Relaxed structures from a DFT study of an adatom of O on free-standing monolayer GaTe

They can include metastable forms and reference structures, such as a clean host or a free molecule. Learned potentials proposed many of the starting structures, and made any amorphous part.

A slab (Ga72OTe72), relaxed in HSE06:
145
Lattice="24.5458 0 0 -12.2729 21.2573 0 0 0 21" pbc="T T F"
Te 16.351 2.368 7.85
Te 18.396 5.912 7.85
Te -4.089 9.447 7.842
Te 16.35 9.457 7.85
Te -6.129 12.986 7.838
Te -2.037 20.07 7.838
Te 2.048 20.073 7.842
Te 4.072 2.343 7.935
Te 8.163 2.368 7.874
Te 12.258 2.368 7.851
Te 20.442 2.369 7.874
Te -2.047 5.904 7.864
Te 2.04 5.878 7.907
Te 6.125 5.89 7.899
Te 10.213 5.909 7.871
Te 14.302 5.913 7.852
Te 0.009 9.432 7.873
Te 4.094 9.435 7.882
Te 8.178 9.447 7.884
Te 12.26 9.455 7.87
Te -2.032 12.981 7.852
Te 2.059 12.981 7.865
Te 6.146 12.991 7.881
Te 10.231 13.004 7.897
Te 14.302 13.002 7.873
Te -8.177 16.535 7.885
Te -4.077 16.525 7.852
Te 0.015 16.525 7.852
Te 4.108 16.532 7.874
Te 8.2 16.548 7.905
Te 12.277 16.556 7.928
Te -6.135 20.07 7.884
Te 6.137 20.076 7.865
Te -0.016 2.32 7.994
Te -10.247 20.087 8.003
Te 10.256 20.109 7.993
Ga 8.203 -0.002 9.101
Ga 12.277 0.001 9.093
Ga 16.357 0.005 9.101
Ga 10.217 3.544 9.117
Ga 14.305 3.549 9.101
Ga 18.391 3.553 9.11
Ga -0.009 7.074 9.138
Ga 4.083 7.078 9.147
Ga 8.172 7.083 9.136
Ga 12.262 7.09 9.116
Ga 16.35 7.093 9.101
Ga 20.445 7.089 9.1
Ga -2.044 10.619 9.106
Ga 2.049 10.622 9.125
Ga 6.134 10.628 9.134
Ga 10.223 10.634 9.135
Ga 14.31 10.635 9.116
Ga 18.409 10.624 9.092
Ga -8.172 14.153 9.101
Ga -4.081 14.159 9.098
Ga 0.01 14.164 9.107
Ga 4.097 14.169 9.125
Ga 8.182 14.179 9.146
Ga -6.114 17.701 9.117
Ga -2.029 17.711 9.098
Ga 2.055 17.716 9.106
Ga 6.142 17.725 9.138
Ga 20.421 0.021 9.152
Ga 2.032 3.535 9.196
Ga 6.124 3.532 9.161
Ga 22.463 3.562 9.153
Ga 12.273 14.185 9.156
Ga -10.206 17.697 9.18
Ga 10.227 17.727 9.191
Ga -8.155 21.242 9.184
Ga -12.263 21.251 9.335
Ga 8.261 0.003 11.549
Ga 12.287 0.002 11.544
Ga 18.412 10.617 11.543
Ga 16.398 14.105 11.55
Ga 16.333 0.008 11.553
Ga 20.359 0.025 11.598
Ga 2.003 3.536 11.646
Ga 6.115 3.522 11.615
Ga 10.219 3.546 11.57
Ga 14.301 3.552 11.553
Ga 18.376 3.562 11.562
Ga 22.427 3.617 11.598
Ga -0.013 7.081 11.593
Ga 4.082 7.082 11.599
Ga 8.172 7.081 11.589
Ga 12.262 7.09 11.568
Ga 16.345 7.096 11.553
Ga 20.429 7.111 11.552
Ga -2.044 10.62 11.558
Ga 2.048 10.625 11.577
Ga 6.133 10.628 11.587
Ga 10.224 10.634 11.588
Ga 14.31 10.633 11.569
Ga -4.071 14.149 11.551
Ga 0.012 14.163 11.559
Ga 4.094 14.169 11.577
Ga 8.178 14.176 11.598
Ga 12.276 14.194 11.611
Ga -10.147 17.616 11.628
Ga -6.075 17.679 11.568
Ga -2.015 17.707 11.551
Ga 2.055 17.716 11.559
Ga 6.134 17.726 11.592
Ga 10.212 17.748 11.641
Ga -8.052 21.223 11.633
Ga 24.389 0.094 11.802
Te 8.189 2.347 12.833
Te 12.266 2.359 12.807
Te 16.335 2.37 12.808
Te 20.397 2.395 12.843
Te 6.13 5.896 12.849
Te 10.225 5.903 12.829
Te 14.308 5.91 12.812
Te 18.386 5.926 12.807
Te -2.097 5.967 12.845
Te 4.09 9.449 12.84
Te 8.179 9.447 12.838
Te 12.272 9.448 12.828
Te -4.101 9.458 12.81
Te -0.002 9.451 12.825
Te 16.361 9.455 12.807
Te -6.108 12.959 12.812
Te -2.032 12.979 12.809
Te 2.048 12.988 12.825
Te 6.133 12.988 12.84
Te 10.229 12.996 12.847
Te 14.332 12.991 12.83
Te -8.08 16.435 12.838
Te -4.04 16.503 12.814
Te 0.017 16.525 12.81
Te 4.087 16.532 12.825
Te -5.99 20.035 12.841
Te -2 20.066 12.812
Te 2.035 20.078 12.811
Te 6.062 20.088 12.845
Te 4.07 2.328 12.882
Te -0.111 2.514 12.911
Te 2.039 5.917 12.862
Te 8.168 16.529 12.86
Te 12.285 16.559 12.881
Te 10.049 20.09 12.909
O -11.301 20.734 13.12
Te -9.67 19.749 13.162

A slab (Ga72OTe72, charge +2), relaxed in HSE06:
145
Lattice="24.5458 0 0 -12.2729 21.2573 0 0 0 21" pbc="T T F"
Te 12.261 2.373 7.849
Te 16.352 2.378 7.835
Te 10.222 5.912 7.847
Te 14.307 5.919 7.843
Te 4.09 9.438 7.848
Te -4.08 9.451 7.84
Te 16.361 9.46 7.829
Te -6.112 12.985 7.818
Te -2.029 12.989 7.838
Te 2.044 12.983 7.843
Te -4.073 16.529 7.841
Te 0.007 16.532 7.827
Te -2.045 20.075 7.837
Te 2.033 20.086 7.814
Te 6.12 20.108 7.848
Te 4.083 2.359 7.915
Te 8.17 2.371 7.875
Te 20.447 2.383 7.851
Te -2.037 5.899 7.877
Te 2.05 5.892 7.898
Te 6.134 5.904 7.871
Te 18.398 5.916 7.854
Te 0.015 9.443 7.858
Te 8.186 9.437 7.869
Te 12.281 9.446 7.85
Te 6.129 12.983 7.942
Te 14.334 12.996 7.884
Te -8.154 16.534 7.865
Te 4.083 16.549 7.883
Te -6.139 20.071 7.874
Te -0.005 2.325 7.97
Te 10.259 12.996 7.991
Te 8.202 16.581 8.02
Te 12.32 16.585 8.008
Te -10.24 20.099 7.972
Te 10.253 20.147 7.989
Ga 8.193 -0.002 9.096
Ga 12.268 0.006 9.086
Ga 16.322 0.025 9.09
Ga 20.402 0.054 9.138
Ga 6.134 3.55 9.138
Ga 10.223 3.553 9.106
Ga 14.308 3.556 9.091
Ga 18.392 3.554 9.1
Ga 22.476 3.551 9.147
Ga -4.096 7.094 9.092
Ga 0.003 7.089 9.124
Ga 4.098 7.084 9.13
Ga 8.184 7.065 9.124
Ga 12.266 7.079 9.109
Ga 16.351 7.102 9.093
Ga -6.13 10.628 9.084
Ga -2.036 10.631 9.096
Ga 2.052 10.624 9.113
Ga 6.129 10.576 9.12
Ga 10.241 10.57 9.125
Ga 14.329 10.615 9.112
Ga -8.128 14.161 9.096
Ga -4.075 14.166 9.091
Ga 0 14.179 9.098
Ga 4.046 14.183 9.11
Ga 8.177 14.171 9.118
Ga -6.099 17.705 9.114
Ga -2.032 17.714 9.091
Ga 2.011 17.747 9.097
Ga 6.085 17.781 9.122
Ga 4.122 0.003 9.16
Ga 2.044 3.544 9.17
Ga 12.336 14.19 9.156
Ga -10.12 17.742 9.195
Ga 10.266 17.79 9.188
Ga 0.036 0.015 9.32
Ga 12.268 0.007 11.541
Ga 16.29 0.027 11.541
Ga 14.302 3.559 11.548
Ga -4.105 7.106 11.549
Ga 16.346 7.104 11.548
Ga -6.121 10.612 11.536
Ga -8.096 14.098 11.544
Ga -4.063 14.154 11.547
Ga -2.018 17.71 11.546
Ga 4.196 0.01 11.61
Ga 8.234 0.003 11.551
Ga 20.325 0.058 11.583
Ga 6.131 3.55 11.597
Ga 2.021 3.551 11.626
Ga 10.223 3.554 11.564
Ga 18.377 3.563 11.556
Ga 22.45 3.589 11.598
Ga 0 7.095 11.583
Ga 4.099 7.091 11.583
Ga 8.186 7.067 11.576
Ga 12.266 7.078 11.562
Ga -2.034 10.63 11.551
Ga 2.052 10.627 11.565
Ga 6.13 10.579 11.578
Ga 10.246 10.577 11.588
Ga 14.328 10.613 11.565
Ga 0.003 14.178 11.551
Ga 4.045 14.183 11.572
Ga 8.177 14.174 11.621
Ga 12.346 14.223 11.636
Ga -10.011 17.654 11.648
Ga -6.061 17.677 11.566
Ga 2.011 17.746 11.55
Ga 6.079 17.782 11.594
Ga 10.258 17.829 11.671
Ga 24.396 0.091 11.782
Te 8.17 16.566 12.744
Te 8.188 2.356 12.814
Te 12.267 2.365 12.795
Te 16.335 2.377 12.805
Te 20.401 2.403 12.849
Te 2.053 5.928 12.839
Te 6.14 5.914 12.845
Te 10.23 5.907 12.834
Te 14.313 5.915 12.807
Te 18.389 5.927 12.79
Te -2.075 5.951 12.819
Te 8.186 9.439 12.834
Te 12.292 9.437 12.838
Te -4.085 9.454 12.797
Te 0.007 9.461 12.819
Te 4.086 9.45 12.848
Te 16.375 9.457 12.815
Te -6.082 12.942 12.821
Te -2.025 12.985 12.808
Te 2.035 12.987 12.826
Te 6.114 12.979 12.762
Te 10.257 12.993 12.754
Te 14.371 12.982 12.818
Te -4.032 16.507 12.816
Te 0.011 16.531 12.819
Te 4.061 16.548 12.798
Te 12.344 16.615 12.824
Te -6.038 20.04 12.836
Te -2.02 20.069 12.806
Te 2.015 20.091 12.823
Te 6.034 20.124 12.841
Te 4.09 2.364 12.861
Te -0.065 2.494 12.909
Te -8.03 16.398 12.864
Te 10.017 20.153 12.902
O -11.44 20.467 13.063
Te -9.656 19.798 13.186

A slab (Ga72OTe72, charge -1, net moment 1 μB), relaxed in r2SCAN+rVV10:
145
Lattice="24.3866 0 0 -12.1933 21.1194 0 0 0 21" pbc="T T F"
Te 4.061 2.344 7.342
Te 8.129 2.348 7.34
Te 12.197 2.349 7.34
Te 16.267 2.346 7.346
Te 20.333 2.362 7.323
Te -2.029 5.867 7.347
Te 2.032 5.866 7.343
Te 6.097 5.869 7.341
Te 10.163 5.87 7.34
Te 14.229 5.869 7.342
Te 18.292 5.869 7.347
Te -4.065 9.391 7.346
Te -0.001 9.389 7.346
Te 4.064 9.39 7.341
Te 8.131 9.392 7.339
Te 12.196 9.392 7.34
Te 16.258 9.393 7.344
Te -6.103 12.917 7.35
Te -2.036 12.911 7.347
Te 2.031 12.909 7.343
Te 6.099 12.912 7.339
Te 10.168 12.918 7.343
Te 14.223 12.92 7.349
Te -4.073 16.43 7.348
Te -0.002 16.429 7.343
Te 4.067 16.428 7.342
Te -6.104 19.947 7.344
Te -2.035 19.948 7.342
Te 2.034 19.95 7.343
Te 6.092 19.935 7.318
Te 0.001 2.336 7.365
Te -8.154 16.445 7.392
Te 8.142 16.437 7.361
Te 12.196 16.442 7.375
Te -10.169 19.942 7.377
Te 10.171 19.945 7.358
Ga 4.061 0.001 8.631
Ga 8.119 -0.001 8.599
Ga 12.193 0 8.599
Ga 20.319 0.004 8.605
Ga -2.03 3.516 8.611
Ga 2.032 3.517 8.609
Ga 6.09 3.517 8.598
Ga 10.161 3.521 8.596
Ga 14.234 3.519 8.598
Ga 18.31 3.514 8.601
Ga -4.06 7.041 8.603
Ga 0.002 7.039 8.604
Ga 4.062 7.041 8.599
Ga 8.128 7.045 8.596
Ga 12.196 7.046 8.597
Ga 16.262 7.046 8.601
Ga -6.098 10.569 8.604
Ga -2.033 10.563 8.603
Ga 2.032 10.562 8.601
Ga 6.098 10.567 8.596
Ga 10.164 10.574 8.597
Ga 14.225 10.575 8.601
Ga -4.07 14.086 8.607
Ga 0 14.084 8.601
Ga 4.068 14.083 8.599
Ga 8.134 14.086 8.604
Ga 12.193 14.093 8.634
Ga 16.25 14.087 8.62
Ga -6.103 17.609 8.618
Ga -2.037 17.602 8.601
Ga 2.036 17.601 8.598
Ga 6.103 17.605 8.605
Ga 4.083 21.11 8.598
Ga 10.167 17.613 8.663
Ga 14.202 17.617 8.685
Ga 12.189 21.113 8.665
Ga 12.194 -0.002 11.024
Ga 2.033 3.516 11.035
Ga 6.085 3.513 11.024
Ga 10.161 3.52 11.022
Ga 14.236 3.518 11.024
Ga 18.319 3.502 11.029
Ga 22.353 3.508 11.039
Ga -4.061 7.04 11.029
Ga 0.001 7.037 11.031
Ga 4.063 7.041 11.025
Ga 8.127 7.043 11.022
Ga 12.196 7.045 11.023
Ga 16.264 7.044 11.027
Ga -6.097 10.566 11.03
Ga -2.032 10.562 11.03
Ga 2.033 10.562 11.027
Ga 6.097 10.565 11.023
Ga 10.164 10.577 11.022
Ga 14.224 10.578 11.027
Ga -4.069 14.086 11.034
Ga 0 14.084 11.027
Ga 4.068 14.084 11.026
Ga 8.132 14.086 11.03
Ga 16.249 14.087 11.045
Ga -6.103 17.612 11.044
Ga -2.035 17.602 11.027
Ga 2.036 17.602 11.024
Ga 6.105 17.612 11.033
Ga -4.08 21.117 11.025
Ga 4.093 21.109 11.026
Ga 12.191 14.179 11.06
Ga 10.191 17.642 11.097
Ga 14.186 17.627 11.123
Ga -8.215 21.075 11.055
Ga 8.22 21.064 11.054
Ga 12.173 21.072 11.101
Te 4.066 2.341 12.28
Te 8.129 2.35 12.278
Te 12.197 2.349 12.278
Te 16.268 2.343 12.275
Te 20.333 2.329 12.297
Te 0.005 2.356 12.289
Te -2.032 5.868 12.286
Te 2.037 5.873 12.286
Te 6.098 5.867 12.278
Te 10.162 5.869 12.277
Te 14.228 5.867 12.279
Te 18.292 5.864 12.28
Te -4.065 9.389 12.285
Te 0.001 9.389 12.284
Te 4.067 9.389 12.281
Te 8.131 9.39 12.276
Te 12.193 9.39 12.278
Te 16.256 9.391 12.283
Te -6.095 12.908 12.292
Te -2.031 12.91 12.285
Te 2.032 12.909 12.282
Te 6.094 12.904 12.283
Te 10.165 12.912 12.279
Te 14.215 12.912 12.286
Te -8.123 16.429 12.302
Te -4.061 16.43 12.29
Te 0.001 16.431 12.281
Te 4.063 16.429 12.28
Te 8.121 16.422 12.282
Te 6.112 19.948 12.296
Te -6.106 19.96 12.286
Te -2.036 19.951 12.28
Te 2.036 19.95 12.276
Te 12.19 16.448 12.415
Te -10.176 19.943 12.417
Te 10.455 19.775 12.662
O 11.844 18.954 13.682

A slab (Ga72OTe72, charge -1, net moment 1 μB), relaxed in r2SCAN+rVV10:
145
Lattice="24.3866 0 0 -12.1933 21.1194 0 0 0 21" pbc="T T F"
Te 8.119 2.351 7.847
Te 12.173 2.351 7.841
Te 16.248 2.355 7.832
Te 14.213 5.883 7.838
Te -4.051 9.373 7.834
Te 16.24 9.395 7.847
Te -6.08 12.897 7.824
Te 0.013 16.42 7.839
Te -2.04 19.946 7.825
Te 2.013 19.944 7.84
Te 6.079 19.947 7.839
Te 4.051 2.342 7.897
Te 20.308 2.357 7.863
Te 2.028 5.849 7.897
Te -2.025 5.855 7.863
Te 6.096 5.871 7.87
Te 10.148 5.875 7.865
Te 18.276 5.876 7.85
Te 0.005 9.369 7.867
Te 4.075 9.383 7.867
Te 8.131 9.4 7.875
Te 12.189 9.399 7.855
Te -2.023 12.894 7.858
Te 2.047 12.904 7.853
Te 6.11 12.916 7.883
Te 10.181 12.94 7.895
Te 14.204 12.921 7.884
Te -8.114 16.411 7.874
Te -4.06 16.414 7.851
Te 4.073 16.423 7.865
Te 8.158 16.446 7.901
Te -6.112 19.934 7.891
Te -0.002 2.299 7.959
Te 12.208 16.461 7.952
Te -10.181 19.945 7.964
Te 10.164 19.977 7.965
Ga 8.135 0.003 9.108
Ga 12.173 0.003 9.092
Ga 16.238 0.009 9.092
Ga 20.264 0.021 9.135
Ga 6.097 3.522 9.141
Ga 10.146 3.521 9.111
Ga 14.212 3.53 9.096
Ga 18.269 3.528 9.107
Ga -0.008 7.03 9.139
Ga 4.067 7.04 9.139
Ga 16.241 7.05 9.103
Ga 20.322 7.034 9.108
Ga 8.122 7.051 9.129
Ga 12.187 7.053 9.115
Ga -6.089 10.549 9.093
Ga -2.032 10.545 9.111
Ga 2.038 10.557 9.123
Ga 6.098 10.564 9.134
Ga 10.169 10.579 9.139
Ga 14.216 10.566 9.122
Ga -8.107 14.05 9.11
Ga -4.063 14.067 9.105
Ga 0.012 14.077 9.109
Ga 4.066 14.08 9.126
Ga -6.085 17.574 9.127
Ga -2.022 17.6 9.1
Ga 2.034 17.599 9.106
Ga 6.1 17.612 9.134
Ga 4.064 0.002 9.156
Ga 2.026 3.511 9.175
Ga 22.337 3.519 9.156
Ga 8.14 14.095 9.153
Ga 12.199 14.108 9.184
Ga -10.109 17.589 9.216
Ga 10.163 17.623 9.205
Ga 12.197 21.101 9.293
Ga 8.162 0.008 11.539
Ga 12.168 0.003 11.519
Ga 16.201 0.012 11.52
Ga 10.143 3.523 11.539
Ga 14.206 3.534 11.529
Ga 18.257 3.537 11.535
Ga 20.318 7.038 11.536
Ga 12.184 7.054 11.545
Ga 16.236 7.052 11.529
Ga -6.079 10.528 11.526
Ga -2.03 10.543 11.538
Ga 14.21 10.566 11.55
Ga -8.078 13.988 11.537
Ga -4.053 14.057 11.533
Ga 0.015 14.076 11.538
Ga -2.01 17.598 11.534
Ga 2.034 17.599 11.533
Ga 4.114 0.021 11.578
Ga 20.177 0.024 11.554
Ga 2.01 3.515 11.601
Ga 6.09 3.529 11.576
Ga 22.322 3.545 11.587
Ga -0.01 7.032 11.566
Ga 4.067 7.045 11.569
Ga 8.123 7.056 11.555
Ga 2.037 10.558 11.556
Ga 6.097 10.565 11.561
Ga 10.168 10.589 11.574
Ga 4.064 14.079 11.552
Ga 8.138 14.096 11.582
Ga 12.206 14.147 11.613
Ga -6.058 17.55 11.553
Ga 6.093 17.612 11.569
Ga 10.155 17.66 11.632
Ga 24.198 0.023 11.728
Ga -10 17.531 11.655
Te 8.135 2.343 12.822
Te 12.175 2.345 12.785
Te 16.231 2.354 12.791
Te 20.264 2.369 12.816
Te -2.054 5.896 12.835
Te 2.031 5.877 12.83
Te 6.106 5.884 12.831
Te 10.154 5.868 12.799
Te 14.216 5.879 12.799
Te 18.265 5.883 12.786
Te -4.056 9.37 12.803
Te -0.003 9.383 12.811
Te 4.072 9.392 12.826
Te 8.128 9.395 12.821
Te 12.197 9.389 12.825
Te 16.25 9.39 12.792
Te -6.048 12.849 12.811
Te -2.02 12.893 12.787
Te 2.038 12.909 12.815
Te 6.094 12.911 12.817
Te 10.178 12.939 12.848
Te 14.238 12.903 12.819
Te -4.022 16.397 12.801
Te 0.017 16.422 12.801
Te 4.052 16.422 12.807
Te 8.125 16.434 12.849
Te -6.042 19.908 12.804
Te -2.02 19.944 12.81
Te 1.992 19.953 12.78
Te 5.987 19.962 12.826
Te 4.062 2.35 12.854
Te -0.041 2.417 12.882
Te -7.997 16.275 12.851
Te 12.224 16.501 12.877
Te 9.921 19.991 12.881
O -11.46 20.168 12.984
Te -9.595 19.682 13.176

A slab (Ga72OTe72, charge -2), relaxed in r2SCAN+rVV10:
145
Lattice="24.3866 0 0 -12.1933 21.1194 0 0 0 21" pbc="T T F"
Te 20.325 2.389 7.209
Te 6.062 19.924 7.208
Te 4.041 2.339 7.337
Te 8.112 2.349 7.316
Te 16.264 2.345 7.294
Te 12.184 2.351 7.295
Te -2.03 5.86 7.321
Te 2.019 5.856 7.332
Te 6.084 5.87 7.322
Te 10.149 5.877 7.308
Te 14.219 5.876 7.296
Te 18.278 5.882 7.301
Te -4.07 9.395 7.313
Te -0.003 9.388 7.322
Te 4.059 9.392 7.328
Te 8.123 9.402 7.324
Te 12.184 9.405 7.318
Te 16.246 9.408 7.307
Te -6.112 12.922 7.329
Te -2.041 12.912 7.322
Te 2.03 12.911 7.322
Te 6.102 12.927 7.333
Te 10.159 12.935 7.34
Te 14.209 12.937 7.336
Te -4.084 16.433 7.328
Te -0.008 16.428 7.312
Te 4.074 16.429 7.322
Te -6.129 19.947 7.332
Te -2.054 19.948 7.304
Te 2.015 19.951 7.3
Te -0.016 2.299 7.411
Te -8.172 16.451 7.397
Te 8.165 16.467 7.414
Te 12.171 16.471 7.426
Te -10.209 19.945 7.422
Te 10.11 19.977 7.396
Ga 14.236 3.516 8.543
Ga 18.33 3.506 8.536
Ga 4.098 21.094 8.535
Ga 4.039 -0.001 8.637
Ga 12.181 -0.001 8.553
Ga 2.011 3.508 8.613
Ga 6.072 3.515 8.578
Ga 10.155 3.521 8.557
Ga 22.303 3.496 8.586
Ga -0.014 7.036 8.583
Ga 4.047 7.038 8.58
Ga 8.118 7.049 8.57
Ga 12.191 7.049 8.559
Ga 20.319 7.035 8.561
Ga 16.254 7.053 8.556
Ga -2.039 10.562 8.573
Ga 2.024 10.566 8.579
Ga 6.092 10.58 8.582
Ga 10.156 10.589 8.582
Ga 14.219 10.586 8.574
Ga 18.283 10.567 8.57
Ga -4.075 14.087 8.582
Ga -0.004 14.086 8.573
Ga 4.062 14.095 8.584
Ga 8.131 14.108 8.616
Ga 12.183 14.106 8.643
Ga 16.242 14.09 8.609
Ga -6.112 17.61 8.607
Ga -2.041 17.605 8.568
Ga 2.037 17.607 8.56
Ga 6.094 17.659 8.587
Ga -4.088 21.115 8.57
Ga 20.181 0.083 8.698
Ga 14.193 17.621 8.722
Ga 10.163 17.693 8.742
Ga 12.117 21.075 8.738
Ga 2.013 3.503 11.037
Ga 6.069 3.508 11.004
Ga 10.159 3.52 10.983
Ga 14.243 3.511 10.968
Ga 18.355 3.471 10.968
Ga 22.299 3.479 11.019
Ga -0.014 7.031 11.009
Ga 4.048 7.038 11.007
Ga 8.119 7.047 10.996
Ga 12.194 7.045 10.985
Ga 16.264 7.042 10.981
Ga 20.318 7.028 10.988
Ga -2.038 10.559 11
Ga 2.024 10.565 11.006
Ga 6.092 10.578 11.009
Ga 10.159 10.591 11.008
Ga 14.226 10.578 11
Ga 18.287 10.559 10.997
Ga -4.07 14.084 11.008
Ga -0.001 14.087 10.999
Ga 4.065 14.098 11.01
Ga 8.134 14.109 11.04
Ga 16.248 14.079 11.035
Ga -6.1 17.611 11.033
Ga -2.032 17.605 10.995
Ga 2.04 17.611 10.987
Ga 6.104 17.671 11.02
Ga -4.081 21.112 10.995
Ga 0 21.115 10.978
Ga 4.137 21.09 10.967
Ga 12.195 14.185 11.066
Ga 8.5 20.898 11.123
Ga -8.222 21.066 11.06
Ga 14.192 17.617 11.162
Ga 10.222 17.701 11.191
Ga 12.138 21.019 11.186
Te 16.272 2.339 12.2
Te 8.129 2.35 12.241
Te 12.198 2.351 12.227
Te -2.045 5.862 12.249
Te 10.159 5.869 12.239
Te 14.226 5.862 12.229
Te 18.281 5.851 12.217
Te -4.069 9.38 12.247
Te 12.191 9.387 12.245
Te 16.254 9.384 12.248
Te 0.003 16.436 12.245
Te 4.061 16.441 12.249
Te -2.033 19.953 12.244
Te 2.039 19.964 12.215
Te 4.062 2.343 12.276
Te 20.308 2.31 12.273
Te -0.024 2.357 12.277
Te 2.025 5.874 12.272
Te 6.092 5.869 12.251
Te -0.007 9.389 12.258
Te 4.059 9.391 12.257
Te 8.126 9.391 12.253
Te -6.09 12.896 12.266
Te -2.032 12.908 12.254
Te 2.026 12.912 12.258
Te 6.087 12.912 12.274
Te 10.163 12.913 12.281
Te 14.22 12.895 12.275
Te -8.097 16.41 12.303
Te -4.051 16.428 12.264
Te 8.108 16.446 12.28
Te -6.09 19.96 12.27
Te 6.116 19.978 12.276
Te 12.226 16.415 12.465
Te -10.135 19.925 12.461
Te 10.594 19.701 12.892
O 12.066 18.861 13.792

A slab (Ga72OTe72, charge -2), relaxed in r2SCAN+rVV10:
145
Lattice="24.3866 0 0 -12.1933 21.1194 0 0 0 21" pbc="T T F"
Te 20.313 2.388 7.215
Te 6.051 19.925 7.215
Te 4.029 2.337 7.342
Te 8.099 2.347 7.322
Te 16.252 2.345 7.298
Te 12.172 2.35 7.301
Te -2.041 5.859 7.327
Te 2.008 5.853 7.337
Te 6.072 5.867 7.328
Te 10.138 5.874 7.314
Te 14.207 5.875 7.301
Te 18.267 5.881 7.305
Te -4.081 9.394 7.317
Te -0.015 9.387 7.326
Te 4.048 9.39 7.332
Te 8.112 9.399 7.328
Te 12.173 9.403 7.322
Te 16.235 9.407 7.311
Te -6.123 12.922 7.334
Te -2.052 12.912 7.326
Te 2.019 12.91 7.326
Te 6.091 12.925 7.336
Te 10.147 12.933 7.341
Te 14.199 12.936 7.337
Te -4.096 16.433 7.334
Te -0.02 16.428 7.317
Te 4.062 16.429 7.326
Te -6.14 19.946 7.338
Te -2.066 19.947 7.311
Te 2.003 19.951 7.305
Te -0.028 2.297 7.416
Te -8.183 16.452 7.403
Te 8.152 16.466 7.415
Te 12.161 16.469 7.429
Te -10.22 19.944 7.431
Te 10.098 19.977 7.401
Ga 14.224 3.515 8.548
Ga 18.317 3.506 8.54
Ga 4.086 21.095 8.541
Ga 12.171 -0.002 8.56
Ga 1.999 3.505 8.618
Ga 6.059 3.512 8.585
Ga 10.142 3.52 8.564
Ga 22.291 3.494 8.591
Ga -0.025 7.035 8.587
Ga 4.035 7.036 8.585
Ga 8.106 7.047 8.575
Ga 12.179 7.048 8.563
Ga 20.307 7.034 8.565
Ga 16.243 7.052 8.56
Ga -2.05 10.561 8.577
Ga 2.013 10.565 8.583
Ga 6.08 10.578 8.585
Ga 10.145 10.588 8.584
Ga 14.208 10.586 8.577
Ga 18.271 10.567 8.574
Ga -4.086 14.086 8.587
Ga -0.015 14.086 8.577
Ga 4.052 14.095 8.587
Ga 8.121 14.107 8.617
Ga 12.173 14.102 8.644
Ga 16.23 14.089 8.614
Ga -6.124 17.609 8.614
Ga -2.053 17.604 8.574
Ga 2.025 17.606 8.565
Ga 6.083 17.658 8.591
Ga -8.165 21.117 8.644
Ga -4.1 21.113 8.577
Ga 20.171 0.082 8.709
Ga 14.18 17.619 8.73
Ga 10.152 17.69 8.743
Ga 12.104 21.073 8.744
Ga 2 3.5 11.042
Ga 6.058 3.508 11.011
Ga 10.147 3.519 10.99
Ga 14.232 3.511 10.973
Ga 18.342 3.474 10.973
Ga 22.287 3.478 11.024
Ga -0.026 7.03 11.013
Ga 4.037 7.037 11.012
Ga 8.108 7.047 11.001
Ga 12.183 7.045 10.99
Ga 16.252 7.043 10.985
Ga 20.306 7.029 10.992
Ga -2.049 10.558 11.004
Ga 2.013 10.565 11.009
Ga 6.081 10.577 11.012
Ga 10.148 10.591 11.01
Ga 14.214 10.579 11.003
Ga 18.275 10.559 11.002
Ga -4.081 14.084 11.013
Ga -0.012 14.087 11.004
Ga 4.055 14.098 11.013
Ga 8.125 14.108 11.041
Ga 16.236 14.079 11.04
Ga -6.112 17.609 11.04
Ga -2.044 17.604 11.002
Ga 2.03 17.61 10.992
Ga 6.094 17.67 11.024
Ga -4.09 21.111 11.003
Ga -0.01 21.114 10.985
Ga 4.127 21.089 10.973
Ga 12.185 14.191 11.068
Ga 8.496 20.903 11.134
Ga -8.229 21.066 11.067
Ga 14.182 17.618 11.17
Ga 10.213 17.696 11.191
Ga 12.129 21.016 11.193
Te 8.117 2.35 12.248
Te 16.261 2.339 12.205
Te 12.187 2.35 12.233
Te 10.148 5.869 12.244
Te 14.214 5.862 12.233
Te 18.268 5.853 12.222
Te 12.18 9.387 12.248
Te 2.029 19.963 12.221
Te 4.051 2.342 12.282
Te 20.294 2.313 12.279
Te -0.037 2.355 12.283
Te -2.057 5.862 12.253
Te 2.012 5.873 12.276
Te 6.081 5.868 12.257
Te -4.081 9.38 12.251
Te -0.018 9.389 12.262
Te 4.048 9.39 12.26
Te 8.115 9.391 12.256
Te 16.242 9.384 12.251
Te -6.101 12.895 12.27
Te -2.043 12.907 12.258
Te 2.016 12.912 12.261
Te 6.077 12.912 12.275
Te 10.154 12.913 12.281
Te 14.208 12.895 12.278
Te -8.109 16.408 12.309
Te -4.062 16.427 12.27
Te -0.008 16.435 12.251
Te 4.052 16.442 12.253
Te 8.098 16.445 12.283
Te -6.099 19.959 12.278
Te -2.042 19.952 12.252
Te 6.109 19.978 12.278
Te 12.216 16.417 12.474
Te -10.142 19.924 12.469
Te 10.589 19.692 12.896
O 12.06 18.834 13.785
